Crystal record: Sr6AsP2At3 (C2/m)

This crystal was modelled from Sr2PAt (R-3m; itself a constructed crystal) by replacing 33.3% of the P by As in an ordered pattern.

Method
Structure relaxed by r2SCAN in the program VASP. Relaxed separately: the hybrid HSE06 (VASP), PBEsol (VASP) and the machine-learned potential PET-MAD-S 1.6.

Computing times, on virtual CPUs of a shared Intel Xeon server
Method | k-points | One run
r2SCAN (VASP) | 4×4×3 | 5.8 min on 2 CPUs
PBEsol (VASP) | 4×4×3 | 4.8 min on 1 CPU
LAK (VASP) | 4×4×3 | 2.8 min on 6 CPUs
DD-PBE0 (VASP) | 2×2×2 | 2.6 min on 8 CPUs
HSE06 (VASP) | 2×2×2 | 1.8 min on 16 CPUs
PET-MAD-S 1.6 | n/a | under 1 s on 1 CPU
One run is the wall time to compute the 12-atom cell from scratch, at fixed geometry with those k-points, plus any analysis of its bands, orbitals and charges, which differs between methods. One run of DD-PBE0 (VASP) leaves out the run for its permittivity. Semilocal runs correct the energies, forces and stresses of HSE06 (VASP) for a coarse k-mesh, and a single run's time leaves them out.

The formation energy's elemental references include orthorhombic P. Spin-orbit coupling splits the 6p bands of At by 2 eV or more, so the gaps, masses and densities of states of a method without it are rough. The HSE06 k-mesh is coarse, which can put its gap about 0.05 eV off.

Properties
Property | r2SCAN | HSE06 | PBEsol | PET-MAD-S 1.6
Band gap (eV) | 1.98 | 2.32 | 1.49 | n/a
Formation energy (eV/atom) | −1.690 | −1.637 | −1.423 | −1.631
Volume per atom (Å³) | 36.55 | 36.47 | 35.04 | 37.20
Bulk modulus (GPa) | 30 | n/a | 30 | 26
Harmonic-mean electron mass (m_e) | n/a | 0.194 | n/a | n/a
Harmonic-mean hole mass (m_e) | 0.69 | 0.64 | 0.52 | n/a

In r2SCAN the gap is indirect; the valence edge is mainly P p and As p; the conduction edge is mainly Sr d.

Stability
At 0 K, PBEsol finds no imaginary vibration at the zone centre.

Structure
The crystal is monoclinic (C2/m). Its primitive cell in POSCAR format:
Sr6AsP2At3
1.0
6.8818 -3.9732 0
6.8818 3.9732 0
-2.294 1.3244 8.0213
As P Sr At
1 2 6 3
Direct
0 0 0
0.3333 0.3334 0
0.6667 0.6666 0
0.2747 0 0.81
0.5986 0.338 0.8098
0.9366 0.662 0.8098
0.4014 0.662 0.1902
0.7253 0 0.19
0.0634 0.338 0.1902
0.5 0 0.5
0.8339 0.3321 0.5
0.1661 0.6679 0.5

Sr has 1 As at 3.09, 3 At at 3.61 to 3.65 and 2 P at 3.04 Å.